Relaxed surfaces of Cu2Ga2SeTe3 (C2)

Miller indices refer to the conventional cell with roughly a = 13.1 Å, b = 5.9 Å, c = 5.9 Å, beta = 116.8°. A slab's termination, or an adsorbate's site, needn't be the most stable one. Unless it was free, the lattice is the bulk crystal's, which may come from another functional.

A (11-1) slab (6 Cu, 6 Ga, 3 Se and 9 Te atoms), relaxed in r2SCAN+rVV10 with the first 8 atoms held:
24
Lattice="7.1818 0 0 2.363 6.8162 0 0 0 24.8249" pbc="T T F"
Ga 4.245 1.748 11.304
Te 6.621 5.939 11.341
Te 1.778 2.619 11.454
Cu 1.861 5.167 11.507
Cu 0.637 1.598 13.489
Te 5.435 2.549 13.521
Ga 5.313 5.187 13.483
Se 2.992 6.004 13.463
Te 6.414 6.035 6.878
Te 1.732 2.508 7.12
Ga 8.472 4.97 7.802
Cu 3.947 1.501 7.887
Cu 5.585 5.094 9.12
Ga 7.71 1.718 9.301
Se 5.416 2.629 9.329
Te 3.09 5.913 9.402
Te 1.946 2.493 15.516
Ga 1.849 5.118 15.463
Te 6.587 6.066 15.604
Cu 4.461 1.826 15.81
Ga 7.292 1.582 17.092
Cu 5.1 4.705 17.087
Te 2.922 5.896 17.725
Se 5.347 2.549 17.905

A (30-1) slab (10 Cu, 10 Ga, 5 Se and 15 Te atoms), relaxed in r2SCAN+rVV10:
40
Lattice="5.9051 0 0 0 16.5814 0 0 0 22.8083" pbc="T T F"
Te 4.308 14.602 6.867
Te 4.403 10.334 6.997
Te 4.402 6.26 7.105
Se 4.459 2.062 7.156
Cu 5.433 12.533 7.707
Ga 5.511 16.566 7.828
Ga 5.471 4.063 7.924
Cu 5.643 8.331 7.863
Ga 3.027 10.363 9.147
Te 1.608 12.594 9.138
Cu 3.193 2.079 9.221
Ga 2.943 6.411 9.297
Se 1.536 8.375 9.349
Cu 3.357 14.528 9.266
Te 1.623 4.106 9.447
Te 1.662 16.579 9.389
Cu 0.112 8.369 11.295
Ga 0.107 12.566 11.267
Te 4.497 2.095 11.428
Te 4.549 6.256 11.404
Te 4.497 10.417 11.38
Se 4.543 14.547 11.404
Cu 0.112 4.143 11.513
Ga 0.107 16.527 11.541
Te 1.623 8.406 13.361
Te 1.662 12.515 13.419
Se 1.536 4.137 13.459
Ga 2.943 6.101 13.512
Cu 3.357 14.565 13.542
Cu 3.193 10.433 13.588
Ga 3.027 2.149 13.661
Te 1.608 16.5 13.67
Cu 5.643 4.181 14.946
Ga 5.471 8.449 14.885
Ga 5.511 12.527 14.981
Cu 5.433 16.561 15.101
Te 4.402 6.252 15.703
Se 4.459 10.45 15.652
Te 4.403 2.178 15.811
Te 4.308 14.492 15.941

A (11-1) slab (6 Cu, 6 Ga, 3 Se and 9 Te atoms), relaxed in r2SCAN+rVV10 with the first 8 atoms held:
24
Lattice="7.1818 0 0 2.363 6.8162 0 0 0 24.8249" pbc="T T F"
Ga 7.704 1.77 11.324
Se 5.383 2.588 11.304
Cu 5.391 4.997 11.33
Te 3.007 5.948 11.362
Ga 4.245 1.748 13.318
Te 6.621 5.939 13.355
Te 1.778 2.619 13.468
Cu 1.861 5.167 13.521
Te 5.272 2.425 6.827
Se 2.906 5.895 7.198
Cu 7.363 1.383 7.711
Ga 4.984 4.764 7.712
Cu 4.383 1.914 9.186
Te 1.854 2.519 9.196
Ga 8.936 5.13 9.184
Te 6.52 6.106 9.296
Te 5.483 2.562 15.471
Ga 5.284 5.194 15.504
Se 2.995 6.101 15.455
Cu 0.783 1.757 15.687
Ga 8.724 4.842 16.903
Cu 3.779 1.543 16.967
Te 6.507 5.977 17.682
Te 1.748 2.554 17.93

A (110) slab (6 Cu, 6 Ga, 3 Se and 9 Te atoms), relaxed in r2SCAN+rVV10 with the first 10 atoms held:
24
Lattice="5.9001 0 0 2.9105 6.5656 0 0 0 29.3671" pbc="T T F"
Te 2.95 2.012 11.688
Cu 4.49 3.938 12.404
Te 3.01 5.939 12.959
Cu 1.411 1.441 13.661
Se 5.9 3.303 14.252
Ga 7.3 5.222 14.897
Te 2.89 0.694 15.599
Ga 4.5 2.679 16.178
Te 2.95 4.668 16.963
Cu 1.579 0.028 17.679
Te 2.609 3.3 7.296
Cu 4.397 1.882 8.076
Cu 3.924 4.92 8.686
Se 5.983 0.59 9.061
Ga 1.526 2.584 9.538
Te 5.815 4.561 10.298
Ga 4.471 0.015 10.923
Te 5.983 2.038 18.242
Cu 7.423 4.011 19.003
Se 6.011 5.946 19.426
Ga 4.368 1.386 20.216
Ga 4.112 5.511 20.79
Te 2.829 3.318 21.095
Te 5.977 0.761 22.153

A (101) slab (10 Cu, 10 Ga, 5 Se and 15 Te atoms), relaxed in r2SCAN+rVV10:
40
Lattice="5.9051 0 0 0 16.6935 0 0 0 22.7025" pbc="T T F"
Te 4.438 6.324 6.851
Te 4.406 2.21 7.032
Se 4.469 10.483 7.111
Te 4.473 14.606 7.075
Cu 3.422 8.463 7.688
Cu 3.362 12.441 7.713
Ga 3.25 0.045 7.807
Ga 3.225 4.388 7.865
Cu 5.638 6.224 9.122
Te 1.327 8.272 9.095
Ga 5.681 10.407 9.121
Cu 5.835 2.319 9.203
Se 1.335 4.286 9.347
Te 1.449 12.484 9.307
Te 1.29 0.129 9.421
Ga 5.792 14.554 9.362
Te 4.341 2.15 11.285
Ga 2.715 8.366 11.29
Cu 2.984 16.674 11.335
Ga 2.715 4.23 11.413
Te 4.354 6.298 11.351
Te 4.341 10.445 11.418
Cu 2.984 12.615 11.367
Se 4.315 14.645 11.351
Te 1.29 12.466 13.282
Ga 5.792 14.735 13.341
Te 1.449 0.112 13.396
Se 1.335 8.309 13.356
Cu 5.835 10.277 13.499
Ga 5.681 2.189 13.582
Te 1.327 4.323 13.607
Cu 5.638 6.372 13.58
Ga 3.225 8.208 14.838
Ga 3.25 12.551 14.895
Cu 3.362 0.155 14.99
Cu 3.422 4.133 15.015
Se 4.469 2.112 15.592
Te 4.473 14.683 15.628
Te 4.406 10.385 15.671
Te 4.438 6.272 15.851

A (210) slab (10 Cu, 10 Ga, 5 Se and 15 Te atoms), relaxed in r2SCAN+rVV10 with the first 8 atoms held:
40
Lattice="5.9001 0 0 -0.079 16.6444 0 0 0 22.765" pbc="T T F"
Se 2.911 7.249 11.347
Ga 4.421 13.494 11.291
Te 3.01 3.112 11.366
Cu 4.321 5.295 11.377
Ga 4.311 9.273 11.351
Te 2.811 11.429 11.371
Te 2.871 15.63 11.405
Cu 4.49 1.038 11.474
Te 2.726 11.536 6.944
Te 2.761 7.224 6.952
Te 2.71 15.55 6.967
Se 2.794 3.147 7.23
Cu 3.803 1.077 7.704
Ga 3.889 9.452 7.696
Ga 3.951 5.134 7.846
Cu 3.977 13.536 7.827
Cu 1.447 11.57 9.185
Ga 1.403 15.467 9.155
Te 5.764 0.937 9.263
Ga 1.444 2.974 9.257
Cu 1.608 7.322 9.287
Te 0.031 9.375 9.273
Se 5.835 13.478 9.285
Te 0.06 5.25 9.408
Se 0.112 0.969 13.336
Ga 1.368 3.126 13.428
Te 5.797 5.257 13.449
Ga 1.576 7.325 13.499
Te -0.031 9.427 13.483
Te 0.02 13.48 13.465
Cu 1.431 15.63 13.539
Cu 1.646 11.425 13.645
Ga 4.101 0.959 14.737
Ga 3.796 13.268 14.926
Cu 3.856 9.476 15.005
Cu 3.902 5.242 15.063
Te 2.844 3.032 15.614
Te 2.818 15.558 15.732
Te 2.755 7.338 15.763
Se 2.761 11.396 15.769

A (001) slab (6 Cu, 6 Ga, 3 Se and 9 Te atoms), relaxed in r2SCAN+rVV10 with the first 10 atoms held:
24
Lattice="5.9051 0 0 -2.9525 6.5823 0 0 0 29.4095" pbc="T T F"
Te 1.47 1.431 11.767
Cu 0.075 3.474 12.386
Se 1.44 5.359 13.008
Cu 3.027 0.663 13.63
Te 4.422 2.705 14.25
Ga 2.879 4.727 14.902
Te 1.522 0.117 15.637
Ga -0.073 2.089 16.371
Te 1.47 4.111 17.023
Cu 0.075 6.153 17.643
Se 1.85 2.825 7.536
Cu 0.148 1.505 8.154
Cu 0.367 4.155 8.738
Te 1.386 6.566 8.975
Ga 2.805 2.054 9.59
Te -1.47 3.995 10.413
Ga 2.864 6.013 11.101
Se 4.407 1.461 18.264
Cu 2.976 3.28 18.924
Te -1.589 5.415 19.432
Ga -0.078 0.94 20.218
Te 1.616 2.761 21.04
Ga 0.373 4.999 21.003
Te 4.405 0.301 22.283

A (20-1) slab (6 Cu, 6 Ga, 3 Se and 9 Te atoms), relaxed in r2SCAN+rVV10 with the first 10 atoms held:
24
Lattice="5.9051 0 0 -2.9525 6.5468 0 0 0 29.6207" pbc="T T F"
Te -1.483 5.202 11.921
Cu 0.075 3.248 12.415
Te 4.475 1.312 13.173
Cu 3.027 5.922 13.93
Te 1.47 3.968 14.424
Ga 2.879 1.898 15.194
Se 1.44 0 15.815
Ga -0.073 4.649 16.436
Te 4.422 2.579 17.206
Cu 0.075 0.625 17.7
Te 3.982 3.719 7.578
Cu -0.065 5.089 8.259
Cu -0.24 2.536 9.008
Te 4.528 0.11 9.144
Ga 2.957 4.502 9.839
Se 1.483 2.648 10.578
Ga 2.902 0.699 11.142
Te 1.518 5.231 18.458
Cu 3.089 3.335 19.269
Te 1.526 1.341 19.675
Ga -0.043 5.768 20.532
Ga -0.518 1.858 21.157
Se -1.558 3.984 21.212
Te 4.35 0.006 22.535

A (110) slab (6 Cu, 6 Ga, 3 Se and 9 Te atoms), relaxed in r2SCAN+rVV10 with the first 10 atoms held:
24
Lattice="5.9001 0 0 2.9105 6.5656 0 0 0 29.492" pbc="T T F"
Cu 1.411 1.441 11.813
Se 5.9 3.303 12.404
Ga 7.3 5.222 13.049
Te 2.89 0.694 13.751
Ga 4.5 2.679 14.33
Te 2.95 4.668 15.115
Cu 1.579 0.028 15.831
Te 5.999 2.029 16.385
Cu 7.311 4.096 17.088
Se 5.9 5.959 17.679
Se 5.923 0.671 7.292
Te 5.727 4.676 8.233
Ga 6.929 2.437 8.423
Ga 7.391 6.518 9.049
Te 3.052 2.03 9.941
Cu 4.611 4.012 10.455
Te 3.004 5.918 11.114
Ga 4.369 1.308 18.31
Te 2.931 3.418 19.009
Ga 4.629 5.346 19.709
Te 6.027 0.818 20.318
Cu 7.031 3.21 20.714
Cu 7.391 5.771 21.285
Te 5.454 4.586 22.073

A (100) slab (12 Cu, 12 Ga, 6 Se and 18 Te atoms), relaxed in r2SCAN+rVV10:
48
Lattice="5.9051 0 0 0 11.8002 0 0 0 31.8601" pbc="T T F"
Te 4.024 0.657 7.159
Te 2.075 2.753 7.236
Ga 0.054 1.681 8.696
Ga 4.573 6.386 8.866
Cu 2.996 4.324 9.007
Cu 3.41 10.87 8.976
Se 4.413 8.939 9.892
Te 1.372 6.019 9.966
Te 1.426 0.012 10.171
Se 4.566 3.031 10.218
Cu 3.039 7.531 11.285
Cu 3.074 1.556 11.458
Ga 5.738 10.171 11.5
Ga 0.095 4.452 11.61
Te 4.436 0.067 13.025
Te 1.562 2.868 13.049
Te 4.404 6.04 12.952
Te 1.49 8.754 12.965
Cu 0.107 1.39 14.529
Ga 2.943 4.521 14.526
Cu 0.064 7.313 14.513
Ga 2.862 10.382 14.505
Te 4.54 2.95 15.93
Se 1.452 5.913 15.91
Te 4.476 8.85 15.93
Se 1.452 11.787 15.95
Ga 2.943 1.379 17.334
Cu 0.107 4.511 17.331
Cu 0.064 10.387 17.347
Ga 2.862 7.318 17.355
Te 1.562 3.032 18.811
Te 4.436 5.833 18.835
Te 1.49 8.946 18.896
Te 4.404 11.66 18.909
Ga 0.095 1.448 20.25
Cu 3.074 4.344 20.402
Ga 5.738 7.529 20.36
Cu 3.039 10.169 20.575
Se 4.566 2.869 21.642
Te 1.426 5.889 21.689
Te 1.372 11.681 21.894
Se 4.413 8.761 21.968
Cu 2.996 1.576 22.853
Cu 3.41 6.831 22.884
Ga 4.573 11.314 22.994
Ga 0.054 4.219 23.164
Te 2.075 3.147 24.624
Te 4.024 5.243 24.702

A (11-1) slab (10 Cu, 10 Ga, 5 Se and 15 Te atoms), relaxed in r2SCAN+rVV10 with the first 16 atoms held:
40
Lattice="7.1818 0 0 2.363 6.8162 0 0 0 33.1723" pbc="T T F"
Cu 0.637 1.598 13.489
Te 5.435 2.549 13.521
Ga 5.313 5.187 13.483
Se 2.992 6.004 13.463
Te 1.867 2.54 15.515
Ga 1.853 5.165 15.477
Te 6.569 6.035 15.627
Cu 4.288 1.767 15.681
Se 5.419 2.605 17.637
Ga 7.741 1.788 17.657
Cu 5.428 5.015 17.663
Te 3.044 5.966 17.695
Ga 4.281 1.765 19.651
Te 6.657 5.956 19.689
Te 1.815 2.636 19.801
Cu 1.897 5.184 19.854
Te 6.403 6.037 6.855
Te 1.717 2.504 7.115
Ga 8.451 4.967 7.793
Cu 3.935 1.497 7.878
Cu 5.558 5.097 9.093
Ga 7.687 1.71 9.29
Se 5.399 2.634 9.321
Te 3.066 5.904 9.406
Ga 4.236 1.769 11.311
Te 6.607 5.953 11.309
Te 1.757 2.602 11.443
Cu 1.844 5.154 11.531
Ga 5.347 5.231 21.83
Se 3.017 6.009 21.81
Cu 0.687 1.606 21.855
Te 5.478 2.589 21.873
Ga 1.874 5.131 23.814
Te 1.988 2.508 23.872
Te 6.62 6.092 23.96
Cu 4.51 1.853 24.161
Ga 7.325 1.599 25.442
Cu 5.141 4.72 25.437
Te 2.958 5.912 26.068
Se 5.386 2.568 26.264

A (11-1) slab (10 Cu, 10 Ga, 5 Se and 15 Te atoms), relaxed in r2SCAN+rVV10 with the first 16 atoms held:
40
Lattice="7.1818 0 0 2.363 6.8162 0 0 0 33.1724" pbc="T T F"
Ga 4.245 1.748 13.318
Te 6.621 5.939 13.355
Te 1.778 2.619 13.468
Cu 1.861 5.167 13.521
Cu 0.637 1.598 15.504
Te 5.435 2.549 15.535
Ga 5.313 5.187 15.497
Se 2.992 6.004 15.477
Te 1.867 2.54 17.529
Ga 1.853 5.165 17.492
Te 6.569 6.035 17.642
Cu 4.288 1.767 17.695
Ga 7.741 1.788 19.671
Se 5.419 2.605 19.651
Cu 5.428 5.015 19.677
Te 3.044 5.966 19.709
Te 5.279 2.431 6.817
Se 2.912 5.899 7.214
Cu 7.365 1.391 7.71
Ga 4.988 4.764 7.715
Cu 4.392 1.913 9.175
Te 1.864 2.516 9.193
Ga 8.944 5.127 9.199
Te 6.53 6.112 9.289
Ga 7.723 1.758 11.322
Se 5.403 2.587 11.288
Cu 5.392 5.011 11.304
Te 2.998 5.941 11.389
Ga 4.295 1.755 21.643
Te 6.636 5.949 21.713
Te 1.83 2.622 21.842
Cu 1.883 5.185 21.883
Te 5.516 2.571 23.816
Se 3.022 6.117 23.81
Ga 5.307 5.201 23.864
Cu 0.814 1.774 24.059
Cu 3.816 1.556 25.319
Ga 8.752 4.853 25.26
Te 6.535 5.989 26.037
Te 1.791 2.57 26.295
